Relaxed surfaces of Sc11Nb3O24 (P1)

Miller indices refer to the conventional cell with roughly a = 7.9 Å, b = 7.9 Å, c = 7.9 Å, alpha = 71.5°, beta = 72.1°, gamma = 72.3°. A slab's termination, or an adsorbate's site, needn't be the most stable one. Unless it was free, the lattice is the bulk crystal's, which may come from another functional.

A (-112) slab (9 Nb, 72 O and 33 Sc atoms), relaxed in RPBE with the first 38 atoms held:
114
Lattice="12.3204 0 0 -3.2354 12.4945 0 0 0 22.8167" pbc="T T F"
O 8.663 2.322 10.421
O -0.147 3.729 10.397
O 6.01 3.709 10.391
O 2.447 2.101 10.551
O 2.715 5.264 10.643
O 8.877 5.325 10.591
O 0.184 0.113 10.727
O 6.164 0.135 10.743
O 9.065 9.55 10.832
O 2.935 9.604 10.857
Sc 11.219 1.947 11.106
O 5.427 10.987 11.11
Sc 5.094 1.982 11.189
Sc 4.787 5.313 11.2
O -0.755 11.144 11.164
Sc -1.333 5.318 11.268
Nb 4.78 9.115 11.281
Sc 7.562 11.026 11.309
Sc 1.489 11.143 11.285
Nb -1.395 9.116 11.416
Sc 8.061 0.51 11.528
Sc 1.957 7.168 11.481
Nb 1.878 0.526 11.606
Sc 1.593 3.885 11.643
Sc 7.702 3.862 11.62
Sc 8.051 7.242 11.579
O 4.129 7.297 11.614
O 10.266 7.32 11.743
O 0.513 8.763 11.962
O 6.664 8.823 11.978
O 10.136 0.495 12.063
O 0.477 5.742 12.104
O 6.631 5.731 12.084
O 3.906 0.564 12.162
O 0.664 2.062 12.426
O 6.837 2.136 12.418
O 10.349 3.534 12.35
O 4.2 3.591 12.411
O 0.7 9.059 7.41
O 6.788 9.114 7.449
O 9.574 7.347 7.633
O 3.727 7.477 7.575
O 0.876 5.541 7.712
O 7.272 2.598 7.812
O 3.654 3.722 7.813
O 7.233 5.458 7.754
O -2.457 10.712 7.926
O 3.686 10.725 7.854
O 2.561 0.329 8.013
O 9.755 3.947 8.048
O 1.07 2.625 8.069
Sc 5.768 7.352 8.133
Sc -0.039 7.309 8.329
Sc -0.405 10.505 8.305
Sc 5.697 3.843 8.4
Sc -0.407 4.117 8.405
Sc 2.554 9.122 8.392
Sc 5.654 10.574 8.386
O 8.421 0.269 8.509
Nb 2.785 2.096 8.523
Sc 2.85 5.868 8.478
Sc 8.566 9.179 8.515
Nb 8.92 2.132 8.57
Nb 8.873 5.92 8.588
Sc 2.858 12.441 8.718
Sc 8.987 12.381 8.67
O 10.898 1.552 8.897
O 4.835 1.709 9.038
O 4.941 5.72 9.162
O 1.363 11.106 9.163
O 7.539 11.091 9.154
O -1.256 5.889 9.295
O 1.691 7.444 9.436
O 5.168 8.821 9.431
O 7.756 7.409 9.487
O -0.912 8.889 9.529
O 4.239 9.358 13.322
O 1.722 0.056 13.414
O -1.613 9.493 13.372
O 1.797 10.869 13.437
O 8.037 10.883 13.351
O 7.947 0.026 13.496
O 2.159 7.221 13.687
O 8.18 7.229 13.697
O 1.86 4.241 13.824
O 8.069 4.27 13.86
Sc 6.735 5.849 14.104
Sc 0.552 5.894 14.139
Sc 0.437 9.37 14.079
Nb 10.059 3.695 14.225
Nb 3.875 3.726 14.285
Sc 7.137 9.249 14.342
Sc 6.852 12.42 14.251
Sc 7.111 1.81 14.433
O 10.55 5.568 14.394
Sc 10.05 7.745 14.426
Nb 3.896 7.83 14.447
Sc 0.774 12.459 14.388
Sc 0.894 1.844 14.492
O 4.267 5.607 14.56
Sc 3.825 11.069 14.565
Sc -2.489 11.011 14.661
O 5.825 7.622 14.842
O 2.997 2.044 14.897
O 9.183 2.031 14.858
O -0.59 3.213 14.927
O 5.571 3.216 14.884
O -0.249 7.643 14.898
O 12.047 0.291 15.123
O 5.94 10.822 15.091
O 5.928 0.262 15.168
O -0.321 10.971 15.179
O 8.965 9.24 15.362
O 3.281 8.904 15.736

A (-112) slab (9 Nb, 72 O and 33 Sc atoms), relaxed in RPBE with the first 66 atoms held:
114
Lattice="12.3204 0 0 -3.2354 12.4945 0 0 0 22.8167" pbc="T T F"
O 0.7 9.059 6.16
O 6.788 9.114 6.199
O 3.727 7.477 6.325
O 9.574 7.347 6.383
O 0.876 5.541 6.462
O 7.233 5.458 6.504
O 7.272 2.598 6.562
O 3.654 3.722 6.563
O 3.686 10.725 6.604
O -2.457 10.712 6.676
O 2.561 0.329 6.763
O 1.07 2.625 6.819
O 9.755 3.947 6.798
Sc 5.768 7.352 6.883
Sc -0.039 7.309 7.079
Sc 2.554 9.122 7.142
Sc -0.405 10.505 7.055
Sc 5.654 10.574 7.136
Sc 5.697 3.843 7.15
Sc -0.407 4.117 7.155
Sc 2.85 5.868 7.228
O 8.421 0.269 7.259
Nb 2.785 2.096 7.273
Nb 8.92 2.132 7.32
Nb 8.873 5.92 7.338
Sc 8.566 9.179 7.265
Sc 8.987 12.381 7.42
Sc 2.858 12.441 7.468
O 10.898 1.552 7.647
O 4.835 1.709 7.788
O 4.941 5.72 7.912
O 1.363 11.106 7.913
O 7.539 11.091 7.904
O -1.256 5.889 8.045
O 1.691 7.444 8.186
O 7.756 7.409 8.237
O 5.168 8.821 8.181
O -0.912 8.889 8.279
O -0.147 3.729 9.147
O 6.01 3.709 9.141
O 8.663 2.322 9.171
O 2.447 2.101 9.301
O 8.877 5.325 9.341
O 2.715 5.264 9.393
O 0.184 0.113 9.477
O 6.164 0.135 9.493
O 2.935 9.604 9.607
O 9.065 9.55 9.582
Sc 11.219 1.947 9.856
Sc 5.094 1.982 9.939
Sc 4.787 5.313 9.95
O 5.427 10.987 9.86
O -0.755 11.144 9.914
Sc -1.333 5.318 10.018
Nb 4.78 9.115 10.031
Sc 1.489 11.143 10.035
Sc 7.562 11.026 10.059
Sc 1.957 7.168 10.231
Nb -1.395 9.116 10.166
Sc 8.061 0.51 10.278
Sc 8.051 7.242 10.329
Nb 1.878 0.526 10.356
Sc 1.593 3.885 10.393
Sc 7.702 3.862 10.37
O 4.129 7.297 10.364
O 10.266 7.32 10.493
O 0.484 8.776 10.717
O 10.158 0.522 10.79
O 6.64 8.797 10.756
O 3.918 0.591 10.911
O 6.582 5.685 10.903
O 0.45 5.761 10.877
O 0.626 2.101 11.132
O 6.832 2.158 11.148
O 10.249 3.505 11.071
O 4.081 3.562 11.099
O 4.229 9.365 12.068
O -1.631 9.506 12.122
O 8.02 10.885 12.093
O 7.932 0.026 12.228
O 1.699 0.085 12.156
O 1.78 10.876 12.185
O 2.149 7.229 12.436
O 8.161 7.227 12.447
O 1.829 4.241 12.597
O 8.069 4.286 12.733
Sc 0.417 9.386 12.838
Sc 0.497 5.895 12.902
Sc 6.689 5.85 12.9
Nb 3.834 3.72 12.99
Nb 10.022 3.692 12.95
O 10.582 5.578 13.044
Sc 6.84 12.43 12.992
Sc 7.121 9.244 13.09
Sc 0.769 12.475 13.134
Sc 7.101 1.807 13.173
Sc 0.862 1.877 13.219
Nb 3.875 7.839 13.187
Sc 10.037 7.751 13.151
O 4.278 5.601 13.26
Sc 3.822 11.065 13.318
Sc -2.51 11.019 13.406
O 2.969 2.045 13.633
O 9.183 2 13.574
O 5.534 3.196 13.566
O 5.804 7.631 13.618
O -0.624 3.232 13.68
O -0.269 7.661 13.661
O 5.922 10.831 13.836
O 5.925 0.267 13.916
O 12.027 0.309 13.852
O -0.341 10.994 13.922
O 8.949 9.247 14.103
O 3.258 8.923 14.47

A (-112) slab with H added as an adsorbate (1 H, 9 Nb, 72 O and 33 Sc atoms, net moment 1 μB), relaxed in RPBE with the first 66 atoms held:
115
Lattice="12.3204 0 0 -3.2354 12.4945 0 0 0 22.8167" pbc="T T F"
O 0.7 9.059 6.16
O 6.788 9.114 6.199
O 3.727 7.477 6.325
O 9.574 7.347 6.383
O 0.876 5.541 6.462
O 7.233 5.458 6.504
O 7.272 2.598 6.562
O 3.654 3.722 6.563
O 3.686 10.725 6.604
O -2.457 10.712 6.676
O 2.561 0.329 6.763
O 1.07 2.625 6.819
O 9.755 3.947 6.798
Sc 5.768 7.352 6.883
Sc -0.039 7.309 7.079
Sc 2.554 9.122 7.142
Sc -0.405 10.505 7.055
Sc 5.654 10.574 7.136
Sc 5.697 3.843 7.15
Sc -0.407 4.117 7.155
Sc 2.85 5.868 7.228
O 8.421 0.269 7.259
Nb 2.785 2.096 7.273
Nb 8.92 2.132 7.32
Nb 8.873 5.92 7.338
Sc 8.566 9.179 7.265
Sc 8.987 12.381 7.42
Sc 2.858 12.441 7.468
O 10.898 1.552 7.647
O 4.835 1.709 7.788
O 4.941 5.72 7.912
O 1.363 11.106 7.913
O 7.539 11.091 7.904
O -1.256 5.889 8.045
O 1.691 7.444 8.186
O 7.756 7.409 8.237
O 5.168 8.821 8.181
O -0.912 8.889 8.279
O -0.147 3.729 9.147
O 6.01 3.709 9.141
O 8.663 2.322 9.171
O 2.447 2.101 9.301
O 8.877 5.325 9.341
O 2.715 5.264 9.393
O 0.184 0.113 9.477
O 6.164 0.135 9.493
O 2.935 9.604 9.607
O 9.065 9.55 9.582
Sc 11.219 1.947 9.856
Sc 5.094 1.982 9.939
Sc 4.787 5.313 9.95
O 5.427 10.987 9.86
O -0.755 11.144 9.914
Sc -1.333 5.318 10.018
Nb 4.78 9.115 10.031
Sc 1.489 11.143 10.035
Sc 7.562 11.026 10.059
Sc 1.957 7.168 10.231
Nb -1.395 9.116 10.166
Sc 8.061 0.51 10.278
Sc 8.051 7.242 10.329
Nb 1.878 0.526 10.356
Sc 1.593 3.885 10.393
Sc 7.702 3.862 10.37
O 4.129 7.297 10.364
O 10.266 7.32 10.493
O 6.647 8.763 10.749
O 10.135 0.534 10.825
O 0.485 8.752 10.753
O 0.488 5.761 10.854
O 4.022 0.589 11.005
O 6.622 5.563 11.04
O 4.084 3.594 11.104
O 10.042 3.561 11.134
O 0.502 2.174 11.176
O 6.887 2.18 11.193
O 4.306 9.368 12.1
O -1.648 9.505 12.128
O 7.931 10.874 12.111
O 1.699 0.111 12.215
O 1.78 10.839 12.227
O 4.647 12.412 12.248
O 8.156 7.266 12.445
O 2.193 7.247 12.457
O 1.814 4.218 12.635
O 10.713 5.636 12.831
Sc 10.115 0.047 12.944
Sc 0.491 5.89 12.89
Sc 0.38 9.385 12.856
Nb 3.85 3.734 12.997
Nb 9.981 3.763 13.049
Sc 7.211 9.119 13.008
Sc 3.872 0.04 13.104
Sc 6.695 5.83 13.058
Sc 10.078 7.73 13.124
Sc 7.063 1.717 13.196
Sc 0.855 1.976 13.179
Nb 3.884 7.86 13.217
O 4.273 5.609 13.34
Sc 3.555 11.052 13.273
Sc -2.512 11.055 13.39
O 9.159 1.967 13.471
O 5.592 3.233 13.504
O 8.242 4.548 13.461
O 2.999 2.074 13.671
O 5.825 7.636 13.686
O -0.254 7.674 13.704
O 11.961 0.362 13.809
O -0.683 3.307 13.811
O 5.832 0.269 13.935
O -0.394 10.994 13.933
O 8.947 9.241 14.086
O 5.957 10.879 14.091
O 3.248 8.999 14.463
H 6.102 10.811 15.049

A (-112) slab with H added as an adsorbate (1 H, 9 Nb, 72 O and 33 Sc atoms, net moment 1 μB), relaxed in RPBE with the first 66 atoms held:
115
Lattice="12.3204 0 0 -3.2354 12.4945 0 0 0 22.8167" pbc="T T F"
O 0.7 9.059 6.16
O 6.788 9.114 6.199
O 3.727 7.477 6.325
O 9.574 7.347 6.383
O 0.876 5.541 6.462
O 7.233 5.458 6.504
O 7.272 2.598 6.562
O 3.654 3.722 6.563
O 3.686 10.725 6.604
O -2.457 10.712 6.676
O 2.561 0.329 6.763
O 1.07 2.625 6.819
O 9.755 3.947 6.798
Sc 5.768 7.352 6.883
Sc -0.039 7.309 7.079
Sc 2.554 9.122 7.142
Sc -0.405 10.505 7.055
Sc 5.654 10.574 7.136
Sc 5.697 3.843 7.15
Sc -0.407 4.117 7.155
Sc 2.85 5.868 7.228
O 8.421 0.269 7.259
Nb 2.785 2.096 7.273
Nb 8.92 2.132 7.32
Nb 8.873 5.92 7.338
Sc 8.566 9.179 7.265
Sc 8.987 12.381 7.42
Sc 2.858 12.441 7.468
O 10.898 1.552 7.647
O 4.835 1.709 7.788
O 4.941 5.72 7.912
O 1.363 11.106 7.913
O 7.539 11.091 7.904
O -1.256 5.889 8.045
O 1.691 7.444 8.186
O 7.756 7.409 8.237
O 5.168 8.821 8.181
O -0.912 8.889 8.279
O -0.147 3.729 9.147
O 6.01 3.709 9.141
O 8.663 2.322 9.171
O 2.447 2.101 9.301
O 8.877 5.325 9.341
O 2.715 5.264 9.393
O 0.184 0.113 9.477
O 6.164 0.135 9.493
O 2.935 9.604 9.607
O 9.065 9.55 9.582
Sc 11.219 1.947 9.856
Sc 5.094 1.982 9.939
Sc 4.787 5.313 9.95
O 5.427 10.987 9.86
O -0.755 11.144 9.914
Sc -1.333 5.318 10.018
Nb 4.78 9.115 10.031
Sc 1.489 11.143 10.035
Sc 7.562 11.026 10.059
Sc 1.957 7.168 10.231
Nb -1.395 9.116 10.166
Sc 8.061 0.51 10.278
Sc 8.051 7.242 10.329
Nb 1.878 0.526 10.356
Sc 1.593 3.885 10.393
Sc 7.702 3.862 10.37
O 4.129 7.297 10.364
O 10.266 7.32 10.493
O 0.527 8.674 10.649
O 10.141 0.521 10.803
O 6.643 8.809 10.765
O 6.588 5.683 10.92
O 4.044 0.591 11.026
O 0.428 5.697 10.958
O 10.192 3.501 11.067
O 4.108 3.58 11.106
O 0.557 2.135 11.172
O 6.847 2.172 11.161
O 4.26 9.391 12.091
O 8.033 10.9 12.094
O 7.924 0.042 12.242
O 1.781 0.054 12.235
O -1.458 9.498 12.161
O 1.679 10.787 12.281
O 2.152 7.425 12.4
O 8.157 7.258 12.452
O 1.865 4.227 12.636
Sc 0.685 9.004 12.658
O 8.06 4.285 12.781
Nb 9.971 3.694 12.934
Sc 6.68 5.871 12.913
Nb 3.847 3.746 12.987
Sc 0.262 5.603 13.01
O 10.448 5.605 12.987
Sc 6.827 12.462 12.971
Sc 4.008 0.018 13.074
Sc 10.064 7.788 13.131
Sc 7.135 9.241 13.08
Sc 7.079 1.841 13.174
Sc 0.912 1.927 13.174
O 4.26 5.664 13.237
Nb 3.902 7.864 13.217
Sc -2.574 11.095 13.346
Sc 3.856 11.074 13.345
O 9.217 2.011 13.595
O 3.027 2.073 13.645
O 5.569 3.281 13.596
O -0.55 3.493 13.633
O -0.26 7.498 13.687
O 5.831 7.654 13.654
O 11.99 0.394 13.809
O 5.924 10.856 13.846
O 5.901 0.301 13.888
O 8.966 9.284 14.071
O -0.473 11.196 14.289
O 3.278 8.947 14.504
H -0.276 11.014 15.22

A (-112) slab with H added as an adsorbate (1 H, 9 Nb, 72 O and 33 Sc atoms, net moment 1 μB), relaxed in RPBE with the first 66 atoms held:
115
Lattice="12.3204 0 0 -3.2354 12.4945 0 0 0 22.8167" pbc="T T F"
O 3.281 8.904 5.831
O 8.965 9.24 6.205
O 5.928 0.262 6.399
O 12.047 0.291 6.444
O -0.321 10.971 6.387
O 5.94 10.822 6.476
O -0.59 3.213 6.64
O 2.997 2.044 6.669
O 9.183 2.031 6.709
O 5.571 3.216 6.683
O -0.249 7.643 6.669
O 5.825 7.622 6.725
Sc -2.489 11.011 6.906
O 4.267 5.607 7.007
Sc 3.825 11.069 7.001
Sc 0.894 1.844 7.075
Sc 7.111 1.81 7.133
Sc 10.05 7.745 7.14
Nb 3.896 7.83 7.12
O 10.55 5.568 7.173
Sc 7.137 9.249 7.225
Sc 0.774 12.459 7.179
Nb 3.875 3.726 7.282
Nb 10.059 3.695 7.342
Sc 6.852 12.42 7.316
Sc 0.552 5.894 7.428
Sc 6.735 5.849 7.463
Sc 0.437 9.37 7.488
O 1.86 4.241 7.743
O 8.069 4.27 7.707
O 2.159 7.221 7.879
O 8.18 7.229 7.869
O 7.947 0.026 8.071
O 1.797 10.869 8.13
O 1.722 0.056 8.152
O 4.239 9.358 8.245
O -1.613 9.493 8.194
O 8.037 10.883 8.216
O 0.664 2.062 9.141
O 6.837 2.136 9.149
O 10.349 3.534 9.217
O 4.2 3.591 9.155
O 3.906 0.564 9.405
O 10.136 0.495 9.504
O 0.477 5.742 9.462
O 6.631 5.731 9.482
O 0.513 8.763 9.605
O 6.664 8.823 9.589
O 10.266 7.32 9.824
Sc 1.593 3.885 9.924
Sc 7.702 3.862 9.947
Nb 1.878 0.526 9.961
Sc 8.061 0.51 10.038
Sc 8.051 7.242 9.987
O 4.129 7.297 9.953
Sc 1.957 7.168 10.086
Nb -1.395 9.116 10.15
Sc -1.333 5.318 10.299
Nb 4.78 9.115 10.286
Sc 7.562 11.026 10.258
Sc 1.489 11.143 10.282
Sc 5.094 1.982 10.377
Sc 4.787 5.313 10.367
O -0.755 11.144 10.403
Sc 11.219 1.947 10.46
O 5.427 10.987 10.456
O 6.179 0.141 10.846
O 9.081 9.592 10.76
O 2.936 9.658 10.757
O 2.698 5.217 10.964
O 8.867 5.306 10.972
O 0.135 0.388 11.195
O 2.545 2.172 11.167
O 8.92 2.355 11.196
O -0.176 3.689 11.213
O 6.062 3.705 11.166
O -0.912 8.896 12.046
O 7.736 7.423 12.058
O -1.173 5.934 12.24
O 1.823 7.472 12.18
O 5.065 8.758 12.16
O 4.946 5.737 12.367
O 1.37 11.111 12.401
O 7.5 11.085 12.425
O 4.917 1.758 12.617
O 8.255 0.262 12.788
Sc 6.146 0.04 12.868
Sc 2.433 9.396 12.931
Nb 8.954 5.854 12.971
Sc 8.596 9.209 13.003
Nb 2.768 2.097 13.1
Nb 8.94 2.067 13.097
Sc 2.887 5.751 13.082
Sc 5.627 10.516 13.145
Sc 8.886 12.419 13.118
Sc 5.719 3.78 13.169
Sc -0.365 4.176 13.199
Sc 0.037 7.367 13.22
Sc 6.036 7.264 13.344
Sc -0.467 10.569 13.256
O 9.775 4.048 13.482
O 2.607 0.315 13.611
O 10.657 1.375 13.589
O 1.046 2.633 13.571
O 3.657 3.772 13.744
O -2.487 10.712 13.71
O 7.255 5.458 13.771
O 3.685 10.731 13.754
O 7.322 2.572 13.906
O 0.935 5.574 13.873
O 9.588 7.322 13.898
O 0.695 9.133 14.114
O 6.804 9.076 14.073
O 3.963 7.157 14.333
H 3.729 7.364 15.25

A (-112) slab (9 Nb, 72 O and 33 Sc atoms), relaxed in RPBE with the first 66 atoms held:
114
Lattice="12.3204 0 0 -3.2354 12.4945 0 0 0 22.8167" pbc="T T F"
O 3.281 8.904 5.831
O 8.965 9.24 6.205
O 5.928 0.262 6.399
O 12.047 0.291 6.444
O -0.321 10.971 6.387
O 5.94 10.822 6.476
O -0.59 3.213 6.64
O 2.997 2.044 6.669
O 9.183 2.031 6.709
O 5.571 3.216 6.683
O -0.249 7.643 6.669
O 5.825 7.622 6.725
Sc -2.489 11.011 6.906
O 4.267 5.607 7.007
Sc 3.825 11.069 7.001
Sc 0.894 1.844 7.075
Sc 7.111 1.81 7.133
Sc 10.05 7.745 7.14
Nb 3.896 7.83 7.12
O 10.55 5.568 7.173
Sc 7.137 9.249 7.225
Sc 0.774 12.459 7.179
Nb 3.875 3.726 7.282
Nb 10.059 3.695 7.342
Sc 6.852 12.42 7.316
Sc 0.552 5.894 7.428
Sc 6.735 5.849 7.463
Sc 0.437 9.37 7.488
O 1.86 4.241 7.743
O 8.069 4.27 7.707
O 2.159 7.221 7.879
O 8.18 7.229 7.869
O 7.947 0.026 8.071
O 1.797 10.869 8.13
O 1.722 0.056 8.152
O 4.239 9.358 8.245
O -1.613 9.493 8.194
O 8.037 10.883 8.216
O 0.664 2.062 9.141
O 6.837 2.136 9.149
O 10.349 3.534 9.217
O 4.2 3.591 9.155
O 3.906 0.564 9.405
O 10.136 0.495 9.504
O 0.477 5.742 9.462
O 6.631 5.731 9.482
O 0.513 8.763 9.605
O 6.664 8.823 9.589
O 10.266 7.32 9.824
Sc 1.593 3.885 9.924
Sc 7.702 3.862 9.947
Nb 1.878 0.526 9.961
Sc 8.061 0.51 10.038
Sc 8.051 7.242 9.987
O 4.129 7.297 9.953
Sc 1.957 7.168 10.086
Nb -1.395 9.116 10.15
Sc -1.333 5.318 10.299
Nb 4.78 9.115 10.286
Sc 7.562 11.026 10.258
Sc 1.489 11.143 10.282
Sc 5.094 1.982 10.377
Sc 4.787 5.313 10.367
O -0.755 11.144 10.403
Sc 11.219 1.947 10.46
O 5.427 10.987 10.456
O 2.961 9.641 10.748
O 9.12 9.642 10.7
O 6.177 0.117 10.818
O 2.706 5.207 10.938
O 8.853 5.305 10.965
O 0.236 0.311 11.094
O 2.553 2.123 11.087
O 8.88 2.367 11.141
O -0.173 3.676 11.183
O 6.056 3.704 11.152
O -0.908 8.912 12.047
O 1.716 7.444 12.126
O 7.797 7.454 12.057
O 5.172 8.807 12.128
O -1.202 5.914 12.231
O 4.948 5.698 12.393
O 1.367 11.089 12.4
O 7.546 11.11 12.415
O 4.906 1.744 12.547
O 8.275 0.279 12.793
Sc 2.889 12.455 12.843
Nb 8.942 2.114 13.034
Nb 8.889 5.907 12.974
Nb 2.812 2.1 13.096
Sc 2.875 5.865 13.1
Sc 8.57 9.171 13.096
Sc 5.642 10.579 13.125
Sc 8.952 12.389 13.085
Sc 5.723 3.792 13.164
Sc -0.385 4.158 13.186
Sc -0.025 7.335 13.227
Sc 2.564 9.148 13.158
O 10.751 1.439 13.307
Sc -0.386 10.525 13.295
Sc 5.778 7.338 13.434
O 1.072 2.618 13.477
O 9.743 4.034 13.456
O 2.661 0.348 13.671
O -2.452 10.718 13.712
O 3.71 10.724 13.739
O 3.683 3.721 13.794
O 7.236 5.488 13.792
O 7.322 2.593 13.856
O 0.886 5.557 13.872
O 9.601 7.339 13.93
O 3.754 7.463 13.989
O 6.79 9.119 14.104
O 0.722 9.067 14.161

A (12-1) slab (9 Nb, 72 O and 33 Sc atoms), relaxed in RPBE with the first 38 atoms held:
114
Lattice="12.5093 0 0 3.2904 12.5259 0 0 0 22.6794" pbc="T T F"
O 15.264 10.829 10.349
O 5.42 12.247 10.34
O 11.571 12.153 10.349
O 8.885 10.799 10.385
O 5.329 1.258 10.607
O 11.607 1.258 10.611
O 5.099 5.561 10.718
O 11.43 5.578 10.749
O 5.113 8.572 10.669
O 11.385 8.598 10.738
O 8.781 6.928 10.929
O 2.558 6.966 10.967
Sc 6.246 10.43 11.119
Nb 12.426 10.403 11.143
Sc 9.552 1.275 11.229
Sc 6.591 7.119 11.196
Sc 12.94 7.104 11.212
Nb 9.646 5.138 11.338
Sc 3.324 1.258 11.374
Sc 6.145 3.141 11.44
Nb 3.266 5.127 11.39
Sc 9.412 8.911 11.431
Sc 3.262 9.004 11.427
Sc 12.436 3.107 11.475
Sc 3.637 12.377 11.517
Sc 9.819 12.411 11.517
O 3.979 3.288 11.71
O 10.189 3.288 11.661
O 1.366 4.69 11.872
O 1.396 1.698 11.976
O 7.638 1.691 11.961
O 7.397 8.957 12.047
O 13.645 9.125 11.976
O 7.574 4.752 12.123
O 13.311 11.85 12.24
O 4.503 10.595 12.339
O 10.787 10.566 12.272
O 7.151 11.945 12.34
O 3.948 3.161 7.29
O 1.36 4.926 7.4
O 1.226 1.717 7.545
O 7.463 5.089 7.487
O 10.769 3.539 7.607
O 7.163 1.491 7.718
O 13.8 12.123 7.783
O 10.602 6.622 7.945
O 4.333 6.712 7.893
O 10.285 11.074 7.853
O 4.063 11.357 7.871
O 7.712 12.339 7.98
Nb 2.253 3.276 8.074
Sc 8.473 0.043 8.311
Sc 8.159 3.283 8.256
O 2.802 8.87 8.264
Sc 2.382 0.103 8.379
Sc 11.892 5.03 8.381
Sc 5.205 1.812 8.483
Sc 11.478 1.985 8.518
Sc 2.385 6.504 8.487
Sc 8.633 6.456 8.526
Nb 8.61 10.589 8.541
Nb 14.957 10.723 8.471
Sc 5.671 5.327 8.565
Sc 5.218 8.451 8.63
O 9.149 8.717 8.575
Sc 11.388 8.321 8.677
O 6.599 10.02 8.828
O 12.991 7.085 9.037
O 6.685 7.09 9.062
O 9.385 1.754 9.212
O 6.278 3.434 9.32
O 12.792 10.079 9.292
O 3.098 1.893 9.359
O 12.743 3.399 9.411
O 2.886 4.705 9.429
O 8.956 4.679 9.579
O 3.612 5.468 13.246
O 9.973 5.508 13.224
O 6.17 6.845 13.196
O 12.692 6.905 13.257
O 9.619 8.441 13.446
O 3.317 8.512 13.403
O 6.054 3.1 13.564
O 12.321 3.176 13.606
O 6.21 0.206 13.732
O 12.396 0.205 13.692
O 3.633 1.504 14.041
Sc 1.298 1.826 14.018
Sc 7.561 1.8 13.98
Sc 4.119 3.624 14.098
Nb 7.125 5.13 14.131
Sc 7.351 8.341 14.139
Nb 13.695 12.136 14.133
O 9.856 1.487 14.183
Sc 10.476 3.811 14.242
Nb 7.467 12.125 14.179
Sc 13.533 5.132 14.251
Sc 13.836 8.41 14.318
Sc 10.477 10.174 14.341
Sc 4.235 10.295 14.328
Sc 10.946 7.004 14.352
Sc 4.292 7.034 14.477
O 8.348 3.703 14.747
O 2.185 3.549 14.81
O 8.376 10.488 14.782
O 14.639 10.523 14.818
O 12.037 11.611 14.772
O 5.782 11.7 14.862
O 8 6.565 14.995
O 5.462 8.754 14.965
O 11.795 8.767 15.007
O 5.45 5.1 15.096
O 2.204 6.846 15.149
O 11.647 5.228 15.204

A (12-1) slab (9 Nb, 72 O and 33 Sc atoms), relaxed in RPBE with the first 66 atoms held:
114
Lattice="12.5093 0 0 3.2904 12.5259 0 0 0 22.6794" pbc="T T F"
O 11.647 5.228 6.225
O 5.45 5.1 6.333
O 2.204 6.846 6.28
O 8 6.565 6.435
O 11.795 8.767 6.423
O 5.462 8.754 6.465
O 2.185 3.549 6.619
O 8.376 10.488 6.648
O 14.639 10.523 6.611
O 5.782 11.7 6.568
O 8.348 3.703 6.682
O 12.037 11.611 6.657
Sc 4.292 7.034 6.953
Sc 10.946 7.004 7.077
Sc 13.836 8.41 7.112
Sc 10.477 10.174 7.089
Sc 4.235 10.295 7.101
O 9.856 1.487 7.247
Sc 10.476 3.811 7.187
Sc 13.533 5.132 7.179
Sc 4.119 3.624 7.331
Nb 7.125 5.13 7.298
Sc 7.351 8.341 7.291
Nb 7.467 12.125 7.251
Nb 13.695 12.136 7.296
O 3.633 1.504 7.389
Sc 1.298 1.826 7.412
Sc 7.561 1.8 7.449
O 6.21 0.206 7.697
O 12.396 0.205 7.737
O 12.321 3.176 7.823
O 6.054 3.1 7.866
O 9.619 8.441 7.983
O 3.317 8.512 8.026
O 3.612 5.468 8.183
O 9.973 5.508 8.205
O 6.17 6.845 8.233
O 12.692 6.905 8.172
O 4.503 10.595 9.09
O 7.151 11.945 9.09
O 10.787 10.566 9.158
O 13.311 11.85 9.189
O 7.574 4.752 9.307
O 7.397 8.957 9.382
O 1.396 1.698 9.453
O 7.638 1.691 9.469
O 13.645 9.125 9.454
O 1.366 4.69 9.557
O 3.979 3.288 9.719
O 10.189 3.288 9.769
Sc 3.637 12.377 9.912
Sc 9.819 12.411 9.912
Sc 6.145 3.141 9.989
Sc 12.436 3.107 9.954
Nb 3.266 5.127 10.04
Sc 9.412 8.911 9.998
Sc 3.262 9.004 10.002
Sc 3.324 1.258 10.055
Nb 9.646 5.138 10.092
Sc 9.552 1.275 10.201
Sc 6.591 7.119 10.234
Sc 12.94 7.104 10.217
Sc 6.246 10.43 10.311
Nb 12.426 10.403 10.287
O 8.781 6.928 10.501
O 2.558 6.966 10.462
O 5.114 5.646 10.692
O 11.378 5.621 10.694
O 11.377 8.539 10.653
O 5.355 1.237 10.795
O 11.607 1.198 10.769
O 5.102 8.784 11.028
O 8.63 10.821 11.041
O 15.188 10.791 11.089
O 5.418 12.143 11.113
O 11.539 12.168 11.066
O 8.956 4.667 11.853
O 3.042 1.903 12.023
O 12.711 3.408 12
O 2.92 4.725 12.013
O 6.249 3.449 12.091
O 12.705 10.093 12.143
O 9.388 1.742 12.219
O 12.987 7.037 12.37
O 6.706 7.091 12.368
O 9.299 8.72 12.574
Sc 11.362 8.327 12.722
Sc 5.668 5.348 12.849
Sc 5.193 1.788 12.916
Sc 11.448 1.99 12.913
Sc 8.655 6.457 12.868
Nb 8.58 10.559 12.942
Sc 2.367 6.534 12.973
Sc 5.324 8.456 13.02
Nb 14.935 10.699 12.987
Sc 8.447 0.008 13.114
Sc 2.337 0.147 13.068
Sc 11.876 5.047 13.061
Sc 8.134 3.285 13.16
Nb 2.236 3.288 13.337
O 2.593 8.873 13.342
O 7.675 12.377 13.34
O 6.849 9.781 13.391
O 10.59 6.621 13.524
O 4.106 11.27 13.516
O 4.342 6.742 13.576
O 7.138 1.473 13.669
O 10.24 11.049 13.673
O 13.798 12.122 13.651
O 10.768 3.535 13.835
O 1.188 1.725 13.869
O 7.448 5.08 13.922
O 1.355 4.926 14.027
O 3.908 3.113 14.134
